Relaxed structures: In0.125Ga0.875As0.625Sb0.375/In0.3125Al0.6875As0.5Sb0.5 on InP(001)

Each layer is strained to the substrate's lattice, and an alloy is one quasirandom cell.

A superlattice of the two layers (Al15As29Ga22In11Sb19), relaxed in r2SCAN:
96
Lattice="8.3226 0 0 0 8.3226 0 0 0 36.1313" pbc="T T T"
Ga 8.318 0.072 0.783
Ga 4.15 8.312 0.77
Ga 0.014 4.095 0.886
Ga 4.136 4.169 0.887
As 6.24 0.001 2.125
As 2.068 0.017 2.167
As 6.245 4.151 2.229
As 2.066 4.139 2.298
Ga 6.305 6.277 3.517
Ga 2.087 2.028 3.648
Ga 6.229 2.033 3.564
Ga 1.991 6.286 3.579
As 4.2 1.98 4.994
As 8.28 1.983 4.963
Sb 4.182 6.324 5.044
As 8.276 6.343 4.974
In 8.243 4.16 6.45
Ga 8.231 0.01 6.451
Ga 4.265 0.113 6.582
In 4.258 4.036 6.598
Sb 2.047 0.048 8.013
As 6.288 0.039 8.009
Sb 2.04 4.125 8.21
As 6.299 4.132 8.201
Ga 6.254 6.29 9.44
Ga 6.345 2.038 9.546
Ga 2.082 6.303 9.604
Ga 1.951 2.025 9.726
Sb 4.189 2.035 11.097
As 8.268 2.043 11.12
Sb 4.207 6.283 11.102
Sb 8.285 6.276 11.102
Ga 8.291 4.06 12.545
Ga 8.295 0.098 12.629
Ga 4.188 4.15 12.622
Ga 4.179 0.007 12.736
As 2.057 4.13 13.921
As 2.039 0.028 14.043
As 6.263 4.125 13.989
As 6.277 0.033 14.076
Ga 1.982 6.189 15.319
Ga 6.332 6.213 15.342
Ga 2.067 2.132 15.408
Ga 6.253 2.107 15.454
As 4.145 2.134 16.814
As 0.016 2.186 16.816
As 8.321 6.113 16.775
Sb 4.155 6.21 16.816
Al 4.133 0.128 18.215
In 0.057 8.295 18.244
Al 8.26 4.161 18.307
Al 4.222 4.052 18.364
As 6.25 4.103 19.745
Sb 6.149 0.03 19.837
Sb 2.074 4.203 19.913
Sb 2.212 8.261 19.974
In 6.132 6.112 21.43
In 6.229 2.179 21.553
Al 2.235 6.216 21.606
In 2.083 2.082 21.699
Sb 0.045 6.307 23.066
As 8.266 2.034 23.185
As 4.206 2.12 23.236
As 4.138 6.192 23.164
Al 4.246 8.314 24.514
Al 8.197 0.095 24.642
Al 4.171 4.163 24.616
In 0.003 4.107 24.754
Sb 2.104 0.028 26.09
As 6.179 0.03 26.069
As 2.243 4.128 26.141
As 6.092 4.151 26.149
Al 6.184 6.26 27.435
Al 6.11 2.083 27.537
Al 2.13 6.125 27.541
Al 2.229 2.19 27.641
Sb 8.306 2.187 29.035
Sb 8.282 6.107 29.008
As 4.197 2.119 29.125
Sb 4.196 6.245 29.153
Al 4.157 0.139 30.583
Al 4.266 4.061 30.67
In 0.065 8.293 30.671
Al 8.196 4.159 30.777
As 6.195 4.103 32.188
Sb 2.108 4.208 32.215
Sb 6.151 0.043 32.253
Sb 2.236 8.274 32.361
In 6.107 6.13 33.853
Al 2.238 6.189 33.947
In 2.092 2.129 34.045
In 6.218 2.175 33.993
Sb 0.068 6.207 35.441
As 4.093 6.189 35.547
As 4.164 2.126 35.631
As 8.307 2.122 35.576
